Relaxed crystal structures

PtO2 (P-3m1), relaxed in rev-vdW-DF2:
{"group": "P-3m1", "cell": {"a": 3.147, "c": 4.122}, "sites": [["Pt", "1a", 0, 0, 0], ["O", "2d", "1/3", "2/3", 0.2273]]}
